Relaxed crystal structures

YFe2AsN (Cmcm), relaxed in r2SCAN:
{"group": "Cmcm", "cell": {"a": 3.539, "b": 11.037, "c": 7.206}, "sites": [["Y", "4c", 0, 0.4657, 0.25], ["Fe", "8f", 0, 0.168, 0.044], ["As", "4c", 0, 0.7349, 0.25], ["N", "4a", 0, 0, 0]]}

FeN (F-43m), relaxed in r2SCAN:
{"group": "F-43m", "cell": {"a": 4.44}, "sites": [["Fe", "4a", 0, 0, 0], ["N", "4c", 0.25, 0.25, 0.25]]}

FeN (P63mc), relaxed in r2SCAN:
{"group": "P6_3mc", "cell": {"a": 3.133, "c": 5.205}, "sites": [["Fe", "2b", "1/3", "2/3", 0], ["N", "2b", "1/3", "2/3", 0.3726]]}

Y2FeN3 (Immm), relaxed in r2SCAN:
{"group": "Immm", "cell": {"a": 3.655, "b": 3.385, "c": 12.248}, "sites": [["Y", "4i", 0, 0, 0.3505], ["Fe", "2a", 0, 0, 0], ["N", "2b", 0.5, 0, 0], ["N", "4i", 0, 0, 0.1608]]}

YFeN2 (P4/mmm), relaxed in r2SCAN:
{"group": "P4/mmm", "cell": {"a": 3.771, "c": 3.283}, "sites": [["Y", "1d", 0.5, 0.5, 0.5], ["Fe", "1a", 0, 0, 0], ["N", "2f", 0, 0.5, 0]]}

YFeN2 (P4/nmm), relaxed in r2SCAN:
{"group": "P4/nmm", "origin": 2, "cell": {"a": 3.429, "c": 9.268}, "sites": [["Y", "2c", 0.25, 0.25, 0.3655], ["Fe", "2a", 0.75, 0.25, 0], ["N", "2c", 0.25, 0.25, 0.0915], ["N", "2c", 0.25, 0.25, 0.6194]]}

YFe4N4 (I4/m), relaxed in r2SCAN:
{"group": "I4/m", "cell": {"a": 7.972, "c": 3.068}, "sites": [["Y", "2a", 0, 0, 0], ["Fe", "8h", 0.1656, 0.3632, 0], ["N", "8h", 0.4119, 0.2675, 0]]}

Fe8N7 (P-42m), relaxed in r2SCAN:
{"group": "P-42m", "cell": {"a": 4.398, "c": 8.629}, "sites": [["Fe", "4n", 0.2415, 0.2415, 0.1151], ["Fe", "4n", 0.2496, 0.2496, 0.6298], ["N", "1d", 0.5, 0.5, 0], ["N", "1c", 0, 0, 0.5], ["N", "1b", 0.5, 0.5, 0.5], ["N", "4m", 0, 0.5, 0.2409]]}

YFeN2 (Pnma), relaxed in r2SCAN:
{"group": "Pnma", "cell": {"a": 5.609, "b": 3.21, "c": 10.828}, "sites": [["Y", "4c", 0.1796, 0.25, 0.1317], ["Fe", "4c", 0.2969, 0.25, 0.8697], ["N", "4c", 0.0577, 0.25, 0.7428], ["N", "4c", 0.7647, 0.25, 0.0356]]}

YFeAsN (Cmcm), relaxed in r2SCAN:
{"group": "Cmcm", "cell": {"a": 3.625, "b": 12.475, "c": 5.637}, "sites": [["Y", "4c", 0, 0.4041, 0.25], ["Fe", "4c", 0, 0.0992, 0.25], ["As", "4c", 0, 0.7141, 0.25], ["N", "4a", 0, 0, 0]]}

YFeN2 (I-42d), relaxed in r2SCAN:
{"group": "I-42d", "cell": {"a": 4.847, "c": 9.564}, "sites": [["Y", "4b", 0, 0, 0.5], ["Fe", "4a", 0, 0, 0], ["N", "8d", 0.1953, 0.25, 0.125]]}

Fe9N8 (R3m), relaxed in r2SCAN:
{"group": "R3m", "cell": {"a": 6.458, "c": 15.362}, "sites": [["Fe", "3a", 0, 0, 0], ["Fe", "3a", 0, 0, 0.2508], ["Fe", "3a", 0, 0, 0.5067], ["Fe", "9b", 0.1557, 0.8443, 0.827], ["Fe", "9b", 0.1746, 0.8254, 0.3433], ["N", "3a", 0, 0, 0.1202], ["N", "3a", 0, 0, 0.6256], ["N", "9b", 0.1597, 0.8403, 0.4604], ["N", "9b", 0.1721, 0.8279, 0.9555]]}

FeN (Fm-3m), relaxed in r2SCAN:
{"group": "Fm-3m", "cell": {"a": 4.223}, "sites": [["Fe", "4a", 0, 0, 0], ["N", "4b", 0.5, 0.5, 0.5]]}
